Relaxed structures: I41md NbAs(101) on Ibam SiSe2(010)

7 cells of NbAs(101) on 4 of SiSe2(010), with [10-1] along [100]; the film is strained by −1.7% and −3.2% in the plane and +2.4% along its normal. The learned potential PET-MAD placed the film on the substrate, for up to three pairs of terminations. DFT then relaxed up to 6 Å on each side of the interface, with the rest of the substrate held and the rest of the film rigid, and the same atoms of each slab alone.

The interface (56 As, 56 Nb, 64 Se and 32 Si atoms), relaxed in r2SCAN+rVV10:
208
Lattice="0 12.0155 0 -11.7015 -6.0077 0 0 0 44.8" pbc="T T F"
Se -8.777 -4.237 6.638
Se -5.853 -1.741 6.648
Se -8.777 1.771 6.638
Se -2.926 1.771 6.638
Se -5.853 4.267 6.648
Se -0.002 4.267 6.648
Se -2.926 7.778 6.638
Se -0.002 10.275 6.648
Si -10.242 -2.994 7.864
Si -7.315 -2.994 7.868
Si -10.242 3.014 7.864
Si -7.315 3.014 7.868
Si -4.391 3.014 7.864
Si -1.464 3.014 7.868
Si -4.391 9.021 7.864
Si -1.464 9.022 7.868
Se -8.78 -1.73 9.077
Se -5.851 1.739 9.068
Se 0 1.739 9.068
Se -8.78 4.278 9.077
Se -2.929 4.278 9.077
Se -5.851 7.747 9.068
Se 0 7.747 9.068
Se -2.929 10.286 9.077
Se -5.851 -1.283 11.531
Se -8.776 1.283 11.531
Se -2.925 1.283 11.531
Se -5.851 4.725 11.531
Se 0 4.725 11.531
Se -8.776 7.29 11.531
Se -2.925 7.29 11.531
Se 0 10.733 11.531
Si -10.239 0 12.727
Si -7.314 0 12.727
Si -4.388 0 12.727
Si -1.463 0 12.727
Si -10.239 6.008 12.727
Si -7.314 6.008 12.727
Si -4.388 6.008 12.727
Si -1.463 6.008 12.727
Se -8.776 -1.283 13.924
Se -2.925 -1.283 13.924
Se -5.851 1.283 13.924
Se 0 1.283 13.924
Se -8.776 4.725 13.924
Se -2.925 4.725 13.924
Se -5.851 7.29 13.924
Se 0 7.29 13.924
Se -8.776 -4.287 16.352
Se -5.851 -1.721 16.352
Se -8.776 1.721 16.352
Se -2.925 1.721 16.352
Se -5.851 4.287 16.352
Se 0 4.287 16.352
Se -2.925 7.729 16.352
Se 0 10.294 16.352
Si -10.239 -3.004 17.548
Si -7.314 -3.004 17.548
Si -10.239 3.004 17.548
Si -7.314 3.004 17.548
Si -4.388 3.004 17.548
Si -1.463 3.004 17.548
Si -4.388 9.012 17.548
Si -1.463 9.012 17.548
Se -8.776 -1.721 18.744
Se -5.851 1.721 18.744
Se 0 1.721 18.744
Se -8.776 4.286 18.744
Se -2.925 4.287 18.744
Se -5.851 7.729 18.744
Se 0 7.729 18.744
Se -2.925 10.294 18.744
Se -2.923 1.133 20.601
Se -5.959 -1.323 21.462
Se -11.587 4.683 21.463
Se -5.075 5.585 21.483
Se -0.772 5.585 21.484
Se -9.291 0.938 21.632
Se -8.255 6.942 21.633
Se -2.922 8.213 22.02
Si -4.448 0.306 22.073
Si -1.395 0.306 22.072
Si -10.354 -1.151 22.208
Si -7.192 4.853 22.208
Si -7.335 0.243 22.431
Si -10.212 6.249 22.433
Se -11.665 -4.03 22.623
Se -5.88 1.977 22.625
Si -4.438 6.945 23.217
Si -1.405 6.947 23.218
Se -2.92 -0.486 23.672
Se -2.922 5.17 24.42
Se -11.14 -0.72 24.603
Se -7.852 -0.587 24.592
Se -6.405 5.286 24.604
Se -9.696 5.418 24.593
As -11.331 2.69 25.342
As -6.215 8.7 25.342
As -9.571 -3.376 25.426
As -7.976 2.633 25.424
As -2.922 8.659 25.443
As -4.56 2.523 25.563
As -1.284 2.522 25.563
Nb -4.602 6.694 25.846
Nb -1.244 6.693 25.848
Nb -2.92 0.667 26.049
Nb -9.62 0.811 26.014
Nb -7.928 6.818 26.013
Nb -11.248 -5.22 26.158
Nb -6.301 0.793 26.155
Nb -11.271 -2.024 26.826
Nb -4.587 -2.03 26.838
Nb -6.277 3.984 26.827
Nb -1.257 9.983 26.839
Nb -7.904 -2.011 26.859
Nb -9.642 3.995 26.861
Nb -2.923 4.019 26.862
As -11.318 0.344 27.938
As -6.231 6.352 27.937
As -2.925 6.383 27.907
As -7.982 0.326 27.989
As -4.586 0.3 27.989
As -1.261 0.297 27.991
As -9.565 6.333 27.991
As -9.604 -2.426 28.789
As -6.254 -2.416 28.801
As -11.293 3.591 28.803
As -7.944 3.582 28.79
As -4.592 3.575 28.793
As -1.254 3.575 28.793
As -2.924 9.593 28.797
Nb -11.277 -4.309 29.389
Nb -9.63 1.719 29.386
Nb -6.27 1.701 29.389
Nb -2.923 1.708 29.406
Nb -7.917 7.728 29.387
Nb -4.588 7.728 29.391
Nb -1.26 7.728 29.391
Nb -11.281 -1.028 30.19
Nb -7.939 -1.032 30.21
Nb -4.589 -1.03 30.22
Nb -9.608 4.976 30.21
Nb -6.265 4.979 30.191
Nb -2.922 4.989 30.179
Nb -1.256 10.985 30.221
As -9.61 -4.699 31.352
As -11.281 1.309 31.352
As -7.938 1.309 31.352
As -4.595 1.309 31.352
As -1.251 1.309 31.352
As -6.266 7.317 31.352
As -2.923 7.317 31.352
As -9.609 -1.453 32.165
As -6.265 -1.453 32.165
As -2.922 -1.453 32.165
As -11.28 4.555 32.165
As -7.937 4.555 32.165
As -4.594 4.555 32.165
As -1.25 4.555 32.165
Nb -11.281 -3.327 32.782
Nb -7.938 -3.327 32.782
Nb -9.609 2.68 32.782
Nb -6.266 2.68 32.782
Nb -2.923 2.68 32.782
Nb -4.595 8.688 32.782
Nb -1.251 8.688 32.782
Nb -11.281 -0.048 33.597
Nb -7.938 -0.048 33.597
Nb -4.594 -0.048 33.597
Nb -1.251 -0.048 33.597
Nb -9.609 5.96 33.597
Nb -6.266 5.959 33.597
Nb -2.923 5.96 33.597
As -9.612 -3.701 34.724
As -11.284 2.307 34.724
As -7.941 2.307 34.724
As -4.597 2.307 34.724
As -1.254 2.307 34.724
As -6.269 8.315 34.724
As -2.926 8.315 34.724
As -9.608 -0.449 35.602
As -6.264 -0.449 35.602
As -2.921 -0.449 35.602
As -11.279 5.559 35.602
As -7.936 5.559 35.602
As -4.593 5.559 35.602
As -1.25 5.559 35.602
Nb -11.283 -2.362 36.208
Nb -7.94 -2.362 36.208
Nb -9.611 3.646 36.208
Nb -6.268 3.646 36.208
Nb -2.925 3.646 36.208
Nb -4.596 9.653 36.208
Nb -1.253 9.653 36.208
Nb -11.277 1.06 36.904
Nb -7.934 1.06 36.904
Nb -4.59 1.06 36.904
Nb -1.247 1.06 36.904
Nb -9.605 7.068 36.904
Nb -6.262 7.068 36.904
Nb -2.919 7.068 36.904
As -9.629 -2.812 38.221
As -6.286 -2.812 38.221
As -11.301 3.196 38.221
As -7.958 3.196 38.221
As -4.614 3.196 38.221
As -1.271 3.196 38.221
As -2.942 9.203 38.221

The strained slab of I41md NbAs(101) alone (56 As and 56 Nb atoms), relaxed in r2SCAN+rVV10:
112
Lattice="0 12.0155 0 -11.7015 -6.0077 0 0 0 25.92" pbc="T T F"
As -9.612 -3.353 6.583
As -11.284 2.655 6.583
As -7.94 2.655 6.583
As -4.597 2.655 6.583
As -1.254 2.655 6.583
As -6.269 8.663 6.583
As -2.925 8.663 6.583
Nb -11.282 -5.21 7.218
Nb -9.611 0.798 7.218
Nb -6.267 0.798 7.218
Nb -2.924 0.798 7.218
Nb -7.939 6.805 7.218
Nb -4.596 6.805 7.218
Nb -1.252 6.805 7.218
Nb -11.283 -1.949 7.961
Nb -7.939 -1.949 7.961
Nb -4.596 -1.949 7.961
Nb -9.611 4.058 7.961
Nb -6.267 4.058 7.961
Nb -2.924 4.058 7.961
Nb -1.253 10.066 7.961
As -11.284 0.386 9.098
As -7.94 0.386 9.098
As -4.597 0.386 9.098
As -1.254 0.386 9.098
As -9.612 6.393 9.098
As -6.269 6.393 9.098
As -2.925 6.393 9.098
As -9.611 -2.356 9.92
As -6.268 -2.356 9.92
As -11.283 3.652 9.92
As -7.94 3.652 9.92
As -4.596 3.652 9.92
As -1.253 3.651 9.92
As -2.925 9.659 9.92
Nb -11.283 -4.231 10.524
Nb -9.612 1.776 10.524
Nb -6.268 1.776 10.524
Nb -2.925 1.776 10.524
Nb -7.94 7.784 10.524
Nb -4.597 7.784 10.524
Nb -1.253 7.784 10.524
Nb -11.282 -0.967 11.34
Nb -7.939 -0.967 11.34
Nb -4.596 -0.967 11.34
Nb -9.611 5.041 11.34
Nb -6.267 5.041 11.34
Nb -2.924 5.041 11.34
Nb -1.252 11.048 11.34
As -9.611 -4.638 12.487
As -11.283 1.37 12.487
As -7.939 1.37 12.487
As -4.596 1.37 12.487
As -1.253 1.369 12.487
As -6.268 7.377 12.487
As -2.924 7.377 12.487
As -9.61 -1.393 13.301
As -6.267 -1.393 13.301
As -2.924 -1.393 13.301
As -11.282 4.615 13.301
As -7.938 4.615 13.301
As -4.595 4.615 13.301
As -1.252 4.615 13.301
Nb -11.283 -3.267 13.917
Nb -7.939 -3.267 13.917
Nb -9.611 2.741 13.917
Nb -6.268 2.741 13.917
Nb -2.924 2.741 13.917
Nb -4.596 8.749 13.917
Nb -1.253 8.748 13.917
Nb -11.282 0.012 14.733
Nb -7.939 0.012 14.733
Nb -4.596 0.012 14.733
Nb -1.252 0.012 14.733
Nb -9.611 6.02 14.733
Nb -6.267 6.02 14.733
Nb -2.924 6.02 14.733
As -9.614 -3.641 15.86
As -11.286 2.367 15.86
As -7.942 2.367 15.86
As -4.599 2.367 15.86
As -1.256 2.367 15.86
As -6.271 8.375 15.86
As -2.927 8.375 15.86
As -9.609 -0.388 16.738
As -6.266 -0.388 16.738
As -2.923 -0.388 16.738
As -11.281 5.62 16.738
As -7.938 5.62 16.738
As -4.594 5.62 16.738
As -1.251 5.62 16.738
Nb -11.284 -2.302 17.343
Nb -7.941 -2.302 17.343
Nb -4.598 -2.302 17.343
Nb -9.613 3.706 17.343
Nb -6.27 3.706 17.343
Nb -2.926 3.706 17.343
Nb -1.255 9.714 17.343
Nb -9.607 -4.887 18.04
Nb -11.278 1.12 18.04
Nb -7.935 1.12 18.04
Nb -4.592 1.12 18.04
Nb -1.249 1.12 18.04
Nb -6.264 7.128 18.04
Nb -2.92 7.128 18.04
As -9.631 -2.752 19.357
As -6.287 -2.752 19.357
As -11.302 3.256 19.357
As -7.959 3.256 19.357
As -4.616 3.256 19.357
As -1.272 3.256 19.357
As -2.944 9.264 19.357

The interface (56 As, 56 Nb, 64 Se and 32 Si atoms), relaxed in r2SCAN+rVV10:
208
Lattice="0 12.0155 0 -11.7015 -6.0077 0 0 0 46.08" pbc="T T F"
Se -8.777 -4.237 7.127
Se -5.853 -1.741 7.137
Se -8.777 1.771 7.127
Se -2.926 1.771 7.127
Se -5.853 4.267 7.137
Se -0.002 4.267 7.137
Se -2.926 7.778 7.127
Se -0.002 10.275 7.137
Si -10.242 -2.994 8.354
Si -7.315 -2.994 8.357
Si -10.242 3.014 8.354
Si -7.315 3.014 8.357
Si -4.391 3.014 8.354
Si -1.464 3.014 8.357
Si -4.391 9.021 8.354
Si -1.464 9.022 8.357
Se -8.78 -1.73 9.566
Se -5.851 1.739 9.557
Se 0 1.739 9.557
Se -8.78 4.278 9.566
Se -2.929 4.278 9.566
Se -5.851 7.747 9.557
Se 0 7.747 9.557
Se -2.929 10.286 9.566
Se -5.851 -1.283 12.021
Se -8.776 1.283 12.021
Se -2.925 1.283 12.021
Se -5.851 4.725 12.021
Se 0 4.725 12.021
Se -8.776 7.29 12.021
Se -2.925 7.29 12.021
Se 0 10.733 12.021
Si -10.239 0 13.217
Si -7.314 0 13.217
Si -4.388 0 13.217
Si -1.463 0 13.217
Si -10.239 6.008 13.217
Si -7.314 6.008 13.217
Si -4.388 6.008 13.217
Si -1.463 6.008 13.217
Se -8.776 -1.283 14.413
Se -2.925 -1.283 14.413
Se -5.851 1.283 14.413
Se 0 1.283 14.413
Se -8.776 4.725 14.413
Se -2.925 4.725 14.413
Se -5.851 7.29 14.413
Se 0 7.29 14.413
Se -8.776 -4.287 16.841
Se -5.851 -1.721 16.841
Se -8.776 1.721 16.841
Se -2.925 1.721 16.841
Se -5.851 4.287 16.841
Se 0 4.287 16.841
Se -2.925 7.729 16.841
Se 0 10.294 16.841
Si -10.239 -3.004 18.038
Si -7.314 -3.004 18.038
Si -10.239 3.004 18.038
Si -7.314 3.004 18.038
Si -4.388 3.004 18.038
Si -1.463 3.004 18.038
Si -4.388 9.012 18.038
Si -1.463 9.012 18.038
Se -8.776 -1.721 19.234
Se -5.851 1.721 19.234
Se 0 1.721 19.234
Se -8.776 4.286 19.234
Se -2.925 4.287 19.234
Se -5.851 7.729 19.234
Se 0 7.729 19.234
Se -2.925 10.294 19.234
Se -5.873 -1.293 21.584
Se -11.7 -1.235 21.57
Se -2.891 1.234 21.626
Se -8.748 1.335 21.581
Se -5.822 4.72 21.577
Se -8.812 7.246 21.615
Se -2.943 7.349 21.577
Se 0.001 10.65 21.594
Si -1.468 -0.104 22.812
Si -7.316 0.018 22.781
Si -4.384 -0.047 22.788
Si -10.237 0.06 22.755
Si -10.228 5.906 22.806
Si -7.312 5.971 22.774
Si -4.382 6.035 22.771
Si -1.46 6.07 22.754
Se -2.962 -1.335 24.022
Se -8.807 -1.228 23.973
Se -5.824 1.229 24.014
Se -11.699 1.329 23.967
Se -8.727 4.676 24.007
Se -2.896 4.788 23.968
Se -5.875 7.258 23.99
Se -11.697 -4.91 24.073
As -11.668 -3.156 26.827
As -8.305 -3.242 26.786
As -10.003 2.783 26.782
As -6.711 2.82 26.809
As -3.332 2.764 26.782
As -4.934 8.83 26.805
As -1.641 8.789 26.788
As -1.616 0.182 27.549
As -9.99 6.194 27.539
As -11.654 0.173 27.589
As -8.299 0.176 27.557
As -4.963 0.183 27.574
As -6.643 6.186 27.582
As -3.304 6.184 27.558
Nb -9.969 -1.729 28.187
Nb -6.629 -1.739 28.174
Nb -11.651 4.27 28.171
Nb -8.322 4.298 28.202
Nb -4.972 4.268 28.172
Nb -1.634 4.28 28.19
Nb -3.282 10.304 28.198
Nb -11.652 -4.449 28.992
Nb -9.981 1.559 29.004
Nb -6.632 1.561 29
Nb -3.292 1.56 29.015
Nb -8.312 7.567 29.015
Nb -4.971 7.57 29
Nb -1.621 7.567 29.007
As -11.652 -2.113 30.16
As -8.303 -2.11 30.158
As -4.965 -2.11 30.161
As -9.989 3.896 30.162
As -6.638 3.897 30.161
As -3.302 3.897 30.159
As -1.617 9.904 30.16
As -9.981 -4.862 31.001
As -11.651 1.141 31.001
As -8.307 1.144 30.996
As -4.963 1.143 31.003
As -1.62 1.145 31
As -6.637 7.151 31.003
As -3.294 7.152 30.997
Nb -9.977 -0.729 31.604
Nb -6.638 -0.727 31.606
Nb -3.292 -0.729 31.605
Nb -11.652 5.281 31.605
Nb -8.312 5.278 31.604
Nb -4.965 5.281 31.606
Nb -1.626 5.278 31.604
Nb -11.652 -3.468 32.418
Nb -8.309 -3.468 32.418
Nb -9.98 2.539 32.418
Nb -6.637 2.539 32.418
Nb -3.293 2.539 32.418
Nb -4.965 8.547 32.418
Nb -1.622 8.547 32.418
As -11.652 -1.141 33.568
As -8.309 -1.141 33.568
As -4.966 -1.141 33.568
As -9.981 4.867 33.568
As -6.638 4.867 33.568
As -3.294 4.867 33.568
As -1.622 10.875 33.568
As -9.98 -3.819 34.389
As -11.652 2.189 34.389
As -8.309 2.189 34.389
As -4.965 2.189 34.389
As -1.622 2.189 34.389
As -6.637 8.196 34.389
As -3.294 8.196 34.389
Nb -11.65 -5.713 34.909
Nb -9.979 0.295 34.909
Nb -6.635 0.295 34.909
Nb -3.292 0.295 34.909
Nb -8.307 6.303 34.909
Nb -4.964 6.303 34.909
Nb -1.62 6.303 34.909
Nb -11.653 -2.464 35.861
Nb -8.309 -2.464 35.861
Nb -4.966 -2.464 35.861
Nb -9.981 3.544 35.861
Nb -6.638 3.544 35.861
Nb -3.294 3.544 35.861
Nb -1.623 9.552 35.861
As -11.652 -0.056 36.797
As -8.308 -0.056 36.797
As -4.965 -0.056 36.797
As -1.622 -0.056 36.797
As -9.98 5.952 36.797
As -6.637 5.952 36.797
As -3.293 5.952 36.797
As -9.98 -2.855 37.958
As -6.636 -2.855 37.958
As -11.652 3.153 37.958
As -8.308 3.153 37.958
As -4.965 3.153 37.958
As -1.622 3.153 37.958
As -3.293 9.161 37.958
Nb -11.651 -4.884 38.337
Nb -9.979 1.124 38.337
Nb -6.636 1.124 38.337
Nb -3.292 1.124 38.337
Nb -8.307 7.131 38.337
Nb -4.964 7.132 38.337
Nb -1.621 7.131 38.337
Nb -11.654 -1.102 39.026
Nb -8.31 -1.102 39.026
Nb -4.967 -1.102 39.026
Nb -9.982 4.906 39.026
Nb -6.639 4.906 39.026
Nb -3.296 4.906 39.026
Nb -1.624 10.914 39.026

The strained slab of I41md NbAs(101) alone (56 As and 56 Nb atoms), relaxed in r2SCAN+rVV10:
112
Lattice="0 12.0155 0 -11.7015 -6.0077 0 0 0 25.6" pbc="T T F"
As -11.681 -3.234 6.693
As -8.338 -3.234 6.693
As -10.009 2.774 6.693
As -6.666 2.774 6.693
As -3.323 2.774 6.693
As -4.995 8.782 6.693
As -1.651 8.782 6.693
As -11.656 0.173 7.456
As -8.313 0.173 7.456
As -4.97 0.173 7.456
As -1.627 0.173 7.456
As -9.985 6.181 7.456
As -6.641 6.181 7.456
As -3.298 6.181 7.456
Nb -9.983 -1.729 8.1
Nb -6.64 -1.729 8.1
Nb -11.655 4.279 8.1
Nb -8.312 4.279 8.1
Nb -4.969 4.279 8.1
Nb -1.625 4.279 8.1
Nb -3.297 10.287 8.1
Nb -11.654 -4.447 8.922
Nb -9.982 1.561 8.922
Nb -6.639 1.561 8.922
Nb -3.296 1.561 8.922
Nb -8.311 7.568 8.922
Nb -4.968 7.568 8.922
Nb -1.624 7.568 8.922
As -11.656 -2.113 10.07
As -8.313 -2.113 10.07
As -4.969 -2.113 10.07
As -9.984 3.894 10.07
As -6.641 3.894 10.07
As -3.298 3.894 10.07
As -1.626 9.902 10.07
As -9.982 -4.868 10.912
As -11.654 1.14 10.912
As -8.311 1.14 10.912
As -4.968 1.14 10.912
As -1.624 1.14 10.912
As -6.639 7.148 10.912
As -3.296 7.148 10.912
Nb -9.984 -0.733 11.516
Nb -6.641 -0.733 11.516
Nb -3.297 -0.733 11.516
Nb -11.655 5.275 11.516
Nb -8.312 5.275 11.516
Nb -4.969 5.275 11.516
Nb -1.625 5.275 11.516
Nb -11.655 -3.471 12.329
Nb -8.311 -3.471 12.329
Nb -9.983 2.536 12.329
Nb -6.64 2.536 12.329
Nb -3.296 2.536 12.329
Nb -4.968 8.544 12.329
Nb -1.625 8.544 12.329
As -11.655 -1.144 13.479
As -8.312 -1.144 13.479
As -4.969 -1.144 13.479
As -9.984 4.864 13.479
As -6.64 4.864 13.479
As -3.297 4.864 13.479
As -1.625 10.871 13.479
As -9.983 -3.822 14.3
As -11.655 2.186 14.3
As -8.311 2.186 14.3
As -4.968 2.186 14.3
As -1.625 2.186 14.3
As -6.64 8.193 14.3
As -3.296 8.193 14.3
Nb -11.653 -5.716 14.82
Nb -9.981 0.292 14.82
Nb -6.638 0.292 14.82
Nb -3.295 0.292 14.82
Nb -8.31 6.3 14.82
Nb -4.966 6.3 14.82
Nb -1.623 6.299 14.82
Nb -11.655 -2.467 15.772
Nb -8.312 -2.467 15.772
Nb -4.969 -2.467 15.772
Nb -9.984 3.541 15.772
Nb -6.64 3.541 15.772
Nb -3.297 3.541 15.772
Nb -1.625 9.549 15.772
As -11.654 -0.059 16.707
As -8.311 -0.059 16.707
As -4.968 -0.059 16.707
As -1.624 -0.059 16.707
As -9.983 5.949 16.707
As -6.639 5.949 16.707
As -3.296 5.949 16.707
As -9.983 -2.858 17.869
As -6.639 -2.858 17.869
As -11.654 3.15 17.869
As -8.311 3.15 17.869
As -4.968 3.15 17.869
As -1.624 3.15 17.869
As -3.296 9.158 17.869
Nb -11.653 -4.887 18.248
Nb -9.982 1.121 18.248
Nb -6.638 1.121 18.248
Nb -3.295 1.121 18.248
Nb -8.31 7.129 18.248
Nb -4.967 7.128 18.248
Nb -1.623 7.129 18.248
Nb -11.656 -1.105 18.937
Nb -8.313 -1.105 18.937
Nb -4.97 -1.105 18.937
Nb -9.985 4.903 18.937
Nb -6.642 4.903 18.937
Nb -3.298 4.903 18.937
Nb -1.627 10.911 18.937
